Relaxed surfaces of Ba3SrRu2O9 (C2/c)

Miller indices refer to the conventional cell with roughly a = 6.0 Å, b = 10.4 Å, c = 15.2 Å, beta = 91.7°. A slab's termination, or an adsorbate's site, needn't be the most stable one. Unless it was free, the lattice is the bulk crystal's, which may come from another functional.

A (010) slab (24 Ba, 72 O, 16 Ru and 8 Sr atoms), relaxed in r2SCAN+rVV10 with the first 46 atoms held:
120
Lattice="5.9672 0 0 -0.5135 14.9863 0 0 0 36.4869" pbc="T T F"
Ba 0.008 1.526 14.807
Ba 5.703 5.967 14.807
Ru -0.213 9.908 14.816
Ru 5.41 12.571 14.816
O 3.212 1.487 14.913
O 2.499 6.006 14.913
O 4.248 11.042 15.563
O 0.949 11.437 15.563
O 1.521 3.549 15.786
O 4.189 3.944 15.786
O -0.029 8.98 16.435
O 5.226 13.499 16.435
Ru 3.028 2.415 16.532
Ru 2.683 5.078 16.532
Ba 2.735 9.019 16.541
Ba 2.462 13.46 16.541
O 1.865 1.144 17.277
O 4.56 1.625 17.285
O 1.151 5.868 17.285
O 3.845 6.349 17.277
O 2.855 3.747 18.104
Sr 0 0 18.243
Sr -0.257 7.493 18.243
Ba -0.385 11.24 18.177
Ba -0.128 3.747 18.31
O 2.598 11.24 18.383
O 1.609 8.637 19.21
O 4.303 9.119 19.202
O 0.894 13.361 19.202
O 3.588 13.842 19.21
Ba 2.991 1.526 19.945
Ba 2.719 5.967 19.945
Ru 2.771 9.908 19.955
Ru 2.426 12.571 19.955
O 0.228 1.487 20.051
O 5.482 6.006 20.051
O 1.265 11.042 20.701
O 3.932 11.437 20.701
O 4.505 3.549 20.924
O 1.205 3.944 20.924
O 2.955 8.98 21.574
O 2.242 13.499 21.574
Ru 0.044 2.415 21.671
Ru 5.666 5.078 21.671
Ba -0.249 9.019 21.68
Ba 5.446 13.46 21.68
Sr 5.376 14.982 7.984
O 2.509 11.258 8.173
Ba -0.245 10.862 8.311
O 3.409 14.083 8.655
O 0.694 13.352 8.809
O 1.363 8.801 9.15
O 4.152 8.967 9.065
Ru 2.376 12.72 9.522
O 0.213 1.385 9.742
Ru 2.712 9.957 9.704
O 5.54 6.153 9.765
Ba 2.705 6.492 9.813
Ba 3.01 1.451 10.029
O 3.906 11.619 10.287
O 1.286 11.259 10.462
O 4.5 3.587 10.623
O 1.241 3.93 10.631
O 2.248 13.792 11.094
Ru 5.699 5.122 11.258
Ru 0.03 2.473 11.351
Ba -0.276 8.718 11.38
O 2.885 9.066 11.387
Ba 5.465 13.493 11.435
O 4.778 1.213 12.099
O 4.205 6.003 12.081
O 0.974 6.34 12.069
O 1.526 1.624 12.182
O 5.829 3.753 12.902
Ba 2.546 11.258 13.005
Sr 2.979 -0.001 13.142
Ba 2.854 3.819 13.115
Sr 2.739 7.52 13.168
O 5.577 11.244 13.256
O 3.887 13.366 14.043
O 4.624 8.601 14.1
O 1.337 9.135 14.093
O 0.615 13.829 14.057
O 4.881 1.108 22.387
O 1.594 1.642 22.394
O 4.144 5.872 22.444
O 0.872 6.336 22.43
O 5.834 3.751 23.231
Sr 2.995 0.027 23.319
Sr 2.722 7.492 23.345
Ba 2.597 11.312 23.372
Ba 2.803 3.765 23.482
O 5.573 11.246 23.585
O 1.269 9.117 24.305
O 4.522 8.706 24.388
O 3.948 13.496 24.406
O 0.717 13.833 24.418
Ba -0.019 1.225 25.107
O 3.141 1.573 25.1
Ba 5.722 6 25.052
Ru -0.227 9.966 25.136
Ru 5.442 12.615 25.229
O 2.505 6.299 25.393
O 4.243 11.08 25.864
O 0.985 11.423 25.856
O 1.543 3.766 26.025
O 4.162 4.126 26.2
Ba 2.753 8.944 26.458
O -0.043 8.878 26.745
O 5.283 13.647 26.722
Ba 2.448 13.985 26.673
Ru 2.968 2.464 26.783
Ru 2.633 5.227 26.965
O 1.619 1.307 27.337
O 4.409 1.474 27.422
O 0.95 5.859 27.678
O 3.666 6.59 27.832
Ba 0.012 3.368 28.176
O 2.766 3.765 28.314
Sr 5.632 7.489 28.503
